Relaxed point defects in MgAs2 (I4122)

Each is one defect in a periodic cell, named by the atoms that it adds and removes. Nearby atoms may have rearranged, and its site needn't be the most stable one. Unless it was free, the lattice is the bulk crystal's, which may come from another functional.

Mg in place of one As atom (As31Mg17, charge +1), relaxed in r2SCAN+rVV10:
48
Lattice="-7.8978 7.8978 0 -7.8978 -7.8978 0 -7.8978 0 9.1814" pbc="T T T"
Mg -3.987 -3.958 0.03
As -8.436 5.911 0.497
Mg -6.689 -5.926 0.585
As -8.433 -1.961 0.648
As -7.577 1.975 0.574
Mg -11.883 0.01 1.119
Mg -4.06 0.01 1.154
As -9.974 -3.537 1.706
As -6.039 3.533 1.728
As -5.917 -3.922 1.827
As -9.935 4.428 1.758
Mg -7.952 0.017 2.329
Mg -15.574 -0.784 2.624
As -12.327 2.138 2.74
As -4.472 2.001 2.849
As -11.482 -1.956 2.872
As -11.387 6.04 2.944
Mg -8.01 -3.913 3.418
Mg -8.047 3.793 3.484
As -13.798 0.569 3.944
As -9.939 -0.416 4.03
As -5.948 0.414 4.007
As -17.735 -0.316 4.082
Mg -11.907 -3.956 4.586
Mg -11.929 4.037 4.568
As -15.374 2.036 5.103
As -16.198 -1.974 5.164
As -8.419 -1.975 5.165
As -7.476 1.913 5.226
Mg -11.906 0.009 5.743
Mg -19.821 -0.081 5.76
As -9.84 4.268 6.245
As -9.94 -3.533 6.298
As -13.848 3.535 6.322
As -13.799 -4.518 6.384
Mg -15.943 0.155 6.845
Mg -8.008 -0.036 6.911
As -19.287 -2.087 7.384
As -11.483 -1.992 7.457
As -12.372 1.949 7.481
As -20.228 1.813 7.592
Mg -15.577 -3.169 7.703
Mg -15.852 3.932 8
As -21.716 -0.023 8.508
As -17.833 -0.478 8.57
As -9.975 -0.409 8.621
As -13.938 0.416 8.601
Mg -11.958 3.941 9.174

Mg in place of one As atom (As31Mg17, charge +3), loosely relaxed in r2SCAN+rVV10:
48
Lattice="-7.8978 7.8978 0 -7.8978 -7.8978 0 -7.8978 0 9.1814" pbc="T T T"
Mg -11.777 3.84 0.009
As -8.309 -1.953 0.569
As -7.478 1.975 0.576
Mg -2.686 1.982 0.566
As -8.308 5.907 0.582
Mg -11.767 0.111 1.146
Mg -4.359 -0.447 1.208
As -6.157 -4.881 1.276
As -9.866 -3.528 1.627
As -9.815 4.357 1.733
As -5.951 3.48 1.776
Mg -7.934 0.033 2.303
Mg -15.395 -0.376 2.443
As -11.426 -1.993 2.802
As -4.341 1.926 2.771
As -12.276 2.138 2.778
As -11.257 5.897 2.984
Mg -7.903 -4.026 3.347
Mg -7.916 3.859 3.508
As -5.823 0.302 3.919
As -9.879 -0.456 3.994
As -17.594 -0.399 3.998
As -13.644 0.584 4.099
Mg -11.745 -3.992 4.508
Mg -11.756 3.972 4.671
As -7.334 1.858 5.126
As -16.063 -1.979 5.168
As -8.339 -1.98 5.165
As -15.235 2.086 5.204
Mg -19.644 -0.015 5.657
Mg -11.737 0.049 5.824
As -13.648 -4.531 6.233
As -17.603 -3.55 6.339
As -9.884 -3.494 6.339
As -13.729 3.647 6.411
Mg -15.813 0.086 6.824
Mg -7.89 0.061 6.979
As -19.158 -1.941 7.348
As -11.429 -1.952 7.53
As -20.163 1.82 7.543
As -12.241 2.029 7.557
Mg -15.395 -3.563 7.888
Mg -15.838 3.916 8.031
As -17.712 -0.403 8.597
As -13.848 0.473 8.556
As -9.863 -0.416 8.699
As -21.927 0.899 9.032
Mg -12.271 4.41 9.122

Mg in place of one As atom (As31Mg17, charge +5), loosely relaxed in r2SCAN+rVV10:
48
Lattice="-7.8978 7.8978 0 -7.8978 -7.8978 0 -7.8978 0 9.1814" pbc="T T T"
As -13.964 1.444 0.475
Mg -2.698 1.985 0.528
As -8.297 -2.04 0.574
As -7.487 1.9 0.57
As -8.195 5.902 0.554
Mg -4.371 -0.461 1.183
Mg -11.229 0.054 1.222
As -5.984 -4.182 1.449
As -9.911 -3.563 1.594
As -9.725 4.34 1.687
As -5.968 3.393 1.803
Mg -7.846 -0.054 2.306
As -12.468 1.979 2.497
Mg -15.49 -0.537 2.58
As -11.497 -2.058 2.781
As -4.323 1.871 2.775
As -11.223 5.854 2.887
Mg -7.966 -4.017 3.32
Mg -7.938 3.753 3.519
As -9.918 -0.48 3.905
As -5.785 0.249 3.956
As -17.673 -0.452 4.057
As -13.721 0.592 4.094
Mg -11.764 -4.06 4.532
Mg -11.924 4.29 4.78
As -8.344 -2.021 5.032
As -16.117 -2.067 5.148
As -7.279 1.811 5.163
As -15.283 2.1 5.166
Mg -19.7 -0.013 5.79
Mg -11.738 0.131 5.751
As -13.621 -4.606 6.338
As -9.881 -3.46 6.299
As -9.772 4.224 6.292
As -13.793 3.622 6.44
Mg -15.72 0.031 6.729
Mg -8.157 -0.048 6.712
As -19.177 -2.033 7.352
As -11.331 -1.834 7.471
As -12.267 2.019 7.538
Mg -15.468 -3.449 7.72
As -20.217 1.817 7.785
Mg -15.899 3.858 8.051
As -17.618 -0.505 8.448
As -13.846 0.427 8.524
As -9.744 -0.382 8.746
Mg -19.528 4.007 9.093
Mg -12.359 4.393 9.146

Mg in place of one As atom (As31Mg17, charge -1), relaxed in r2SCAN+rVV10:
48
Lattice="-7.8978 7.8978 0 -7.8978 -7.8978 0 -7.8978 0 9.1814" pbc="T T T"
Mg -11.77 -3.69 0.304
As -8.166 -2.174 0.512
As -7.611 1.947 0.594
As -8.348 5.966 0.58
As -9.33 -4.445 1.016
Mg -11.803 0.093 1.123
Mg -3.965 0.159 1.117
Mg -15.051 1.803 1.27
As -9.974 4.523 1.677
As -6.129 3.525 1.786
As -5.738 -4.025 1.98
Mg -8.057 -0.15 2.285
As -11.864 -2.037 2.704
Mg -14.539 -1.523 2.69
As -4.559 2.006 2.927
As -12.179 2.083 2.937
As -11.369 6.188 2.888
Mg -8.026 -3.819 3.262
Mg -8.276 3.73 3.512
As -10.234 -0.475 3.855
As -17.631 -0.176 3.887
As -6.025 0.364 4.01
As -13.901 0.675 4.016
Mg -12.116 4.226 4.476
Mg -12.04 -3.862 4.588
As -8.609 -1.935 5.006
As -16.186 -1.837 5.03
As -15.468 2.182 5.15
As -7.547 1.872 5.233
Mg -19.649 0.049 5.655
Mg -11.959 0.22 5.793
As -9.888 4.447 6.066
As -10.045 -3.446 6.303
As -13.901 -4.473 6.392
As -13.932 3.708 6.361
Mg -15.823 0.081 6.835
Mg -7.852 -0.153 6.9
As -19.256 -1.972 7.392
As -11.468 -1.824 7.502
As -20.251 1.896 7.542
As -12.379 2.218 7.55
Mg -16.006 -4.069 7.883
Mg -15.956 3.965 8.053
As -9.844 -0.323 8.63
As -13.854 0.54 8.573
As -17.678 -0.565 8.668
As -21.76 0.29 8.68
Mg -12.005 -3.86 9.167

Mg in place of one As atom (As31Mg17, charge -3), relaxed in r2SCAN+rVV10:
48
Lattice="-7.8978 7.8978 0 -7.8978 -7.8978 0 -7.8978 0 9.1814" pbc="T T T"
Mg -4.019 -3.912 0.008
As -1.354 0.213 0.169
Mg -11.753 -3.68 0.371
As -8.197 -1.923 0.518
Mg -7.248 -5.922 0.576
As -7.548 1.975 0.576
As -8.195 5.871 0.627
Mg -3.854 -0.269 0.773
As -9.254 -4.162 0.978
Mg -11.917 -0.034 1.143
As -9.881 4.402 1.719
As -5.972 3.432 1.792
As -13.676 3.672 1.893
Mg -8.086 0 2.345
Mg -15.792 -0.346 2.524
As -11.812 -1.981 2.834
As -4.442 1.8 2.796
As -12.217 1.973 2.908
As -11.396 5.986 2.867
Mg -7.981 -3.881 3.308
Mg -7.959 3.87 3.493
As -10.133 -0.51 3.956
As -6.001 0.295 3.967
As -17.825 -0.363 4.114
As -13.861 0.511 4.062
Mg -11.95 -3.99 4.473
Mg -12.024 4.028 4.52
As -15.428 2.119 5.149
As -16.267 -1.975 5.165
As -8.555 -1.974 5.166
As -7.528 1.829 5.179
Mg -19.915 -0.073 5.807
Mg -11.948 0.044 5.857
As -9.932 4.314 6.214
As -13.862 -4.459 6.268
As -10.135 -3.438 6.373
As -13.901 3.652 6.363
Mg -15.858 0.078 6.837
Mg -7.977 -0.068 7.022
As -20.115 1.979 7.423
As -19.295 -2.034 7.462
As -11.814 -1.966 7.495
As -12.339 2.15 7.534
Mg -15.797 -3.606 7.804
Mg -15.987 3.947 7.985
As -21.573 0.28 8.439
As -13.872 0.52 8.538
As -17.78 -0.45 8.612

Mg in place of one As atom (As31Mg17, charge +2, atomic moments summing to 0.4 μB), loosely relaxed in r2SCAN+rVV10:
48
Lattice="-7.8978 7.8978 0 -7.8978 -7.8978 0 -7.8978 0 9.1814" pbc="T T T"
Mg -11.817 3.832 0.03
Mg -10.246 -5.91 0.556
As -8.316 -1.939 0.564
As -7.47 1.975 0.577
As -8.316 5.894 0.585
Mg -11.794 0.116 1.13
Mg -4.248 -0.355 1.186
As -6.226 -4.914 1.296
As -9.908 -3.459 1.663
As -9.831 4.35 1.74
As -5.935 3.489 1.757
Mg -15.468 -0.19 2.32
Mg -7.915 0.02 2.31
As -12.206 -5.949 2.751
As -12.281 2.14 2.768
As -11.453 -1.893 2.872
As -11.287 5.898 2.973
Mg -7.971 -4.058 3.369
Mg -7.893 3.895 3.488
As -5.816 0.349 3.926
As -17.599 -0.418 3.989
As -9.858 -0.399 4.041
As -13.652 0.556 4.061
Mg -11.783 -3.96 4.501
Mg -11.756 3.962 4.67
As -7.331 1.898 5.124
As -16.062 -1.975 5.163
As -8.325 -1.975 5.166
As -15.233 2.05 5.205
Mg -19.645 -0.007 5.656
Mg -11.774 0.017 5.834
As -13.66 -4.499 6.277
As -17.605 -3.526 6.337
As -9.861 -3.546 6.293
As -13.721 3.602 6.404
Mg -15.787 0.051 6.841
Mg -7.953 0.102 6.961
As -19.185 -1.941 7.356
As -11.454 -2.051 7.466
As -20.171 1.815 7.555
As -12.208 2.009 7.577
Mg -15.486 -3.766 8.021
Mg -15.818 3.928 8.024
As -17.726 -0.395 8.588
As -13.831 0.466 8.574
As -9.903 -0.482 8.662
As -21.978 0.903 9.016
Mg -20.055 -3.579 9.141

Mg in place of one As atom (As31Mg17, charge +4, atomic moments summing to 0.5 μB), relaxed in r2SCAN+rVV10:
48
Lattice="-7.8978 7.8978 0 -7.8978 -7.8978 0 -7.8978 0 9.1814" pbc="T T T"
As -13.978 1.158 0.049
As -8.307 -1.97 0.567
As -7.482 1.946 0.567
Mg -2.687 1.974 0.564
As -8.235 5.888 0.582
Mg -4.375 -0.462 1.205
Mg -11.605 0.067 1.175
As -6.024 -4.598 1.373
As -9.867 -3.542 1.611
As -9.772 4.338 1.708
As -5.951 3.433 1.779
Mg -7.929 0.013 2.303
Mg -15.457 -0.469 2.527
As -11.467 -2.041 2.793
As -4.328 1.902 2.781
As -12.302 2.072 2.758
As -11.259 5.849 2.938
Mg -7.892 -3.991 3.328
Mg -7.916 3.833 3.505
As -5.829 0.301 3.934
As -9.9 -0.495 3.962
As -17.659 -0.421 4.007
As -13.699 0.576 4.099
Mg -11.739 -4.017 4.524
Mg -11.787 3.992 4.676
As -8.317 -1.986 5.114
As -7.336 1.859 5.144
As -16.128 -2.003 5.172
As -15.267 2.099 5.184
Mg -19.693 -0.041 5.691
Mg -11.764 0.052 5.784
As -13.663 -4.513 6.253
As -9.869 -3.453 6.33
As -9.757 4.306 6.339
As -13.729 3.619 6.411
Mg -15.803 0.091 6.8
Mg -7.965 0.015 6.878
As -19.187 -1.959 7.359
As -11.376 -1.889 7.517
As -12.234 2 7.548
As -20.189 1.842 7.578
Mg -15.448 -3.46 7.794
Mg -15.84 3.892 8.025
As -13.846 0.452 8.546
As -17.695 -0.427 8.559
As -9.783 -0.41 8.742
Mg -19.606 3.92 9.144
Mg -12.285 4.383 9.131

Mg in place of one As atom (As31Mg17, charge -2, atomic moments summing to 0.5 μB), relaxed in r2SCAN+rVV10:
48
Lattice="-7.8978 7.8978 0 -7.8978 -7.8978 0 -7.8978 0 9.1814" pbc="T T T"
As -1.427 0.177 0.066
Mg -11.794 -3.788 0.244
Mg -7.303 -5.922 0.574
As -8.221 -1.934 0.56
As -7.516 1.976 0.576
As -8.22 5.884 0.586
Mg -3.896 -0.159 0.905
As -9.323 -4.127 1.078
Mg -11.918 -0.035 1.156
As -9.882 4.415 1.697
As -5.965 3.463 1.789
As -13.695 3.694 1.863
Mg -8.057 0.023 2.346
Mg -15.803 -0.389 2.512
As -11.708 -1.999 2.845
As -4.446 1.84 2.83
As -12.241 1.99 2.879
As -11.396 5.981 2.869
Mg -7.96 -3.877 3.342
Mg -7.974 3.879 3.479
As -10.09 -0.494 3.963
As -5.997 0.322 3.989
As -13.871 0.517 4.026
As -17.828 -0.358 4.109
Mg -11.951 -3.979 4.52
Mg -12.005 4.018 4.522
As -15.434 2.094 5.149
As -16.272 -1.975 5.164
As -8.526 -1.974 5.165
As -7.535 1.856 5.18
Mg -19.899 -0.067 5.807
Mg -11.949 0.035 5.809
As -9.932 4.307 6.219
As -13.871 -4.466 6.304
As -13.897 3.627 6.341
As -10.091 -3.453 6.367
Mg -15.871 0.07 6.85
Mg -7.958 -0.072 6.986
As -19.294 -2.031 7.459
As -11.707 -1.946 7.485
As -20.139 1.959 7.453
As -12.344 2.111 7.5
Mg -15.804 -3.561 7.816
Mg -15.956 3.924 7.985
As -21.593 0.255 8.469
As -13.864 0.489 8.541
As -17.781 -0.464 8.631
Mg -11.919 -3.911 9.175

As in place of one Mg atom (As33Mg15, charge +1), relaxed in r2SCAN+rVV10:
48
Lattice="-7.8978 7.8978 0 -7.8978 -7.8978 0 -7.8978 0 9.1814" pbc="T T T"
Mg -4.018 -3.976 0.003
As -8.474 5.902 0.383
As -8.343 -2 0.578
As -7.476 1.991 0.571
As -7.463 -6.141 0.662
Mg -11.797 0.013 1.134
Mg -3.949 0.097 1.125
As -6.009 -4.467 1.738
As -9.932 -3.514 1.689
As -5.959 3.548 1.729
As -9.894 4.376 1.688
As -15.581 -0.281 2.312
Mg -7.914 -0.005 2.278
As -11.459 -1.959 2.848
As -12.259 2.02 2.845
As -11.333 5.996 2.803
As -12.305 -5.88 2.877
Mg -8.002 -3.957 3.431
Mg -7.936 3.893 3.443
As -17.621 -0.42 3.938
As -9.905 -0.425 3.993
As -5.92 0.426 3.983
As -13.773 0.59 4.138
Mg -11.96 -3.893 4.601
Mg -11.85 4.029 4.555
As -16.112 -1.971 5.14
As -8.395 -1.991 5.132
As -7.489 1.915 5.176
As -15.332 2.094 5.222
Mg -19.748 0.047 5.694
Mg -11.778 0.037 5.804
As -9.816 4.406 6.227
As -9.93 -3.555 6.253
As -13.872 -4.459 6.382
As -13.769 3.621 6.35
Mg -7.943 -0.075 6.87
Mg -15.75 0.049 6.874
As -11.52 -2.046 7.396
As -19.246 -1.939 7.378
As -20.228 1.9 7.517
As -12.256 2.03 7.488
Mg -15.844 3.864 7.939
Mg -15.86 -3.986 8.065
As -10.007 -0.444 8.5
As -17.722 -0.424 8.582
As -21.721 0.267 8.608
As -13.807 0.48 8.599
Mg -11.934 4.052 9.155

As in place of one Mg atom (As33Mg15, charge +3), relaxed in r2SCAN+rVV10:
48
Lattice="-7.8978 7.8978 0 -7.8978 -7.8978 0 -7.8978 0 9.1814" pbc="T T T"
Mg -11.874 3.954 0.049
As -7.441 -6.021 0.584
As -8.358 -1.985 0.582
As -7.453 1.994 0.588
As -8.434 6.002 0.576
Mg -11.819 -0.11 1.111
Mg -4.038 0.084 1.138
As -9.909 -3.532 1.686
As -5.884 3.546 1.678
As -6.008 -4.431 1.758
As -9.837 4.418 1.767
As -15.822 -0.021 2.274
Mg -7.897 0.003 2.285
As -12.363 1.894 2.793
As -11.379 5.986 2.825
As -12.255 -5.875 2.876
As -11.429 -1.998 2.89
Mg -7.807 3.89 3.43
Mg -8.005 -3.89 3.45
As -17.68 -0.472 3.984
As -9.882 -0.425 3.986
As -13.94 0.471 3.976
As -5.893 0.451 3.968
Mg -11.865 3.929 4.51
Mg -11.838 -3.946 4.647
As -16.125 -2.011 5.122
As -15.483 2.006 5.133
As -8.346 -1.94 5.183
As -7.414 1.968 5.182
Mg -11.761 -0.054 5.752
Mg -19.886 0.005 5.788
As -13.843 3.5 6.21
As -9.847 4.364 6.179
As -13.797 -4.402 6.385
As -9.85 -3.479 6.364
Mg -15.823 0.003 6.872
Mg -7.929 0.023 6.875
As -19.288 -2.01 7.368
As -12.329 1.942 7.372
As -11.403 -1.956 7.54
As -20.184 1.941 7.557
Mg -15.821 -3.823 7.965
Mg -15.757 3.841 7.979
As -17.779 -0.471 8.556
As -9.928 -0.306 8.632
As -21.709 0.315 8.609
As -13.858 0.437 8.562
Mg -11.84 3.918 9.099

As in place of one Mg atom (As33Mg15, charge -1), loosely relaxed in r2SCAN+rVV10:
48
Lattice="-7.8978 7.8978 0 -7.8978 -7.8978 0 -7.8978 0 9.1814" pbc="T T T"
As -8.493 5.733 0.439
As -7.559 -5.793 0.608
As -8.384 -1.851 0.561
As -7.39 1.972 0.577
Mg -12.001 0.037 1.135
Mg -3.897 -0.036 1.152
As -5.949 -4.309 1.741
As -9.887 -3.42 1.698
As -5.822 3.485 1.683
As -9.921 4.153 1.667
Mg -7.931 0.071 2.32
As -15.4 -0.945 2.37
As -12.2 -5.95 2.845
As -11.277 5.848 2.838
As -11.444 -1.906 2.856
As -12.367 1.977 2.91
Mg -7.701 4.331 3.322
Mg -7.947 -3.989 3.43
As -17.467 -0.633 3.874
As -9.893 -0.388 4.034
As -5.893 0.443 3.989
As -13.826 0.478 4.211
Mg -11.896 -3.907 4.525
Mg -11.837 3.933 4.604
As -7.471 2.043 5.02
As -8.367 -1.969 5.144
As -15.356 2.03 5.257
As -16.223 -2.114 5.416
Mg -19.664 0.073 5.649
Mg -11.812 0.041 5.804
As -13.855 -4.342 6.249
As -9.919 -3.529 6.242
As -13.786 3.582 6.366
As -10.01 4.38 6.472
Mg -7.946 0.077 6.809
Mg -15.772 0.007 6.952
As -12.378 -5.92 7.421
As -11.48 -2.011 7.423
As -19.397 -1.83 7.483
As -12.245 2.006 7.497
Mg -15.857 3.788 7.928
Mg -15.785 -3.873 8.061
As -9.917 -0.488 8.556
As -17.829 -0.291 8.635
As -13.765 0.422 8.612
As -21.874 0.531 8.628
Mg -19.704 -3.88 9.135
Mg -11.923 -3.985 9.158

As in place of one Mg atom (As33Mg15, charge -3), loosely relaxed in r2SCAN+rVV10:
48
Lattice="-7.8978 7.8978 0 -7.8978 -7.8978 0 -7.8978 0 9.1814" pbc="T T T"
Mg -3.837 3.813 0.026
Mg -11.842 3.885 0.01
As -7.363 -5.808 0.352
As -8.288 5.894 0.537
As -8.404 -1.965 0.61
As -7.432 1.896 0.578
Mg -11.871 0.091 1.146
Mg -3.542 0.2 1.143
As -9.223 -6.26 1.747
As -5.945 3.512 1.705
As -9.84 4.368 1.685
As -5.907 -4.345 1.756
As -10.059 -3.317 1.829
Mg -7.855 -0.051 2.342
As -12.325 -5.891 2.915
As -12.282 1.994 2.924
As -11.32 5.993 2.889
As -11.549 -1.71 3.003
Mg -8.156 -4.36 3.325
Mg -7.911 3.948 3.454
As -17.56 -0.459 4.006
As -13.812 0.368 3.977
As -5.893 0.413 4.048
As -9.781 -0.409 4.144
Mg -11.884 -3.842 4.551
Mg -11.894 4.017 4.586
As -8.273 -2.151 5.033
As -15.291 1.886 5.229
As -7.467 1.939 5.187
As -16.237 -2.096 5.287
Mg -11.893 -0.088 5.727
Mg -19.587 -0.041 5.68
As -9.807 -3.73 6.165
As -13.779 -4.447 6.316
As -13.776 3.432 6.389
As -9.944 4.258 6.384
Mg -7.88 -0.166 6.789
Mg -15.723 -0.071 6.942
As -11.377 -2.196 7.307
As -19.372 -2.016 7.497
As -20.191 1.86 7.477
As -12.244 1.87 7.503
Mg -15.758 -3.805 7.953
Mg -15.8 3.917 8.035
As -9.866 -0.641 8.431
As -17.804 -0.433 8.585
As -21.732 0.257 8.588
As -13.735 0.321 8.722

As in place of one Mg atom (As33Mg15, charge +2, atomic moments summing to 0.5 μB), relaxed in r2SCAN+rVV10:
48
Lattice="-7.8978 7.8978 0 -7.8978 -7.8978 0 -7.8978 0 9.1814" pbc="T T T"
Mg -4.019 -3.954 0.026
As -8.464 5.911 0.478
As -7.457 -6.077 0.619
As -8.355 -1.997 0.577
As -7.469 1.985 0.581
Mg -11.792 -0.027 1.122
Mg -3.987 0.102 1.132
As -6.02 -4.436 1.748
As -9.93 -3.521 1.686
As -5.932 3.548 1.704
As -9.893 4.384 1.737
As -15.686 -0.153 2.29
Mg -7.892 -0.014 2.283
As -12.31 1.979 2.812
As -11.368 5.997 2.813
As -12.285 -5.869 2.877
As -11.441 -1.966 2.868
Mg -8.019 -3.931 3.44
Mg -7.89 3.874 3.434
As -17.646 -0.449 3.95
As -9.887 -0.419 3.991
As -5.9 0.438 3.981
As -13.826 0.541 4.071
Mg -11.862 3.996 4.536
Mg -11.914 -3.905 4.62
As -16.117 -1.999 5.122
As -8.373 -1.969 5.157
As -7.45 1.936 5.183
As -15.406 2.042 5.176
Mg -19.79 0.038 5.732
Mg -11.756 0 5.785
As -9.832 4.383 6.201
As -9.896 -3.521 6.3
As -13.807 3.556 6.28
As -13.839 -4.432 6.386
Mg -15.774 0.008 6.866
Mg -7.919 -0.035 6.878
As -19.26 -1.968 7.368
As -12.29 1.991 7.438
As -11.455 -2 7.471
As -20.205 1.924 7.536
Mg -15.85 -3.923 8.02
Mg -15.81 3.837 7.956
As -17.744 -0.442 8.564
As -9.953 -0.386 8.575
As -21.709 0.296 8.616
As -13.83 0.457 8.582
Mg -11.899 4.001 9.127

As in place of one Mg atom (As33Mg15, charge -2, atomic moments summing to 0.5 μB), loosely relaxed in r2SCAN+rVV10:
48
Lattice="-7.8978 7.8978 0 -7.8978 -7.8978 0 -7.8978 0 9.1814" pbc="T T T"
Mg -11.783 -3.98 0
Mg -11.829 3.931 0.03
As -8.339 5.847 0.435
As -8.411 -1.902 0.542
As -7.432 1.932 0.518
As -7.519 -5.873 0.55
Mg -12.36 -0.251 1.19
Mg -3.893 -0.025 1.151
As -5.892 3.466 1.638
As -5.927 -4.397 1.715
As -9.817 -3.543 1.729
As -9.832 4.365 1.709
As -14.657 -1.119 2.343
Mg -7.94 0.043 2.279
As -12.285 -5.945 2.844
As -11.34 -2.013 2.889
As -12.289 1.921 2.866
As -11.387 5.923 2.881
Mg -7.667 4.449 3.393
Mg -7.865 -3.999 3.458
As -17.807 -0.377 4.036
As -9.843 -0.437 4.025
As -5.998 0.511 4.021
As -13.758 0.432 4.168
Mg -11.839 3.914 4.542
Mg -11.839 -3.971 4.564
As -7.542 2.169 5.004
As -8.297 -1.978 5.167
As -15.391 1.919 5.201
As -16.438 -1.924 5.353
Mg -19.787 0.034 5.731
Mg -11.766 -0.019 5.796
As -13.901 -4.193 6.203
As -9.857 -3.524 6.274
As -13.814 3.477 6.28
As -10.074 4.444 6.453
Mg -7.948 0.149 6.743
Mg -15.943 0.026 7.03
As -12.356 -5.756 7.319
As -11.376 -1.988 7.479
As -12.274 1.948 7.471
As -19.512 -1.885 7.583
Mg -15.846 -3.909 8.024
Mg -15.788 3.87 7.955
As -21.794 0.612 8.425
As -9.822 -0.411 8.59
As -13.79 0.362 8.581
As -17.958 -0.349 8.765
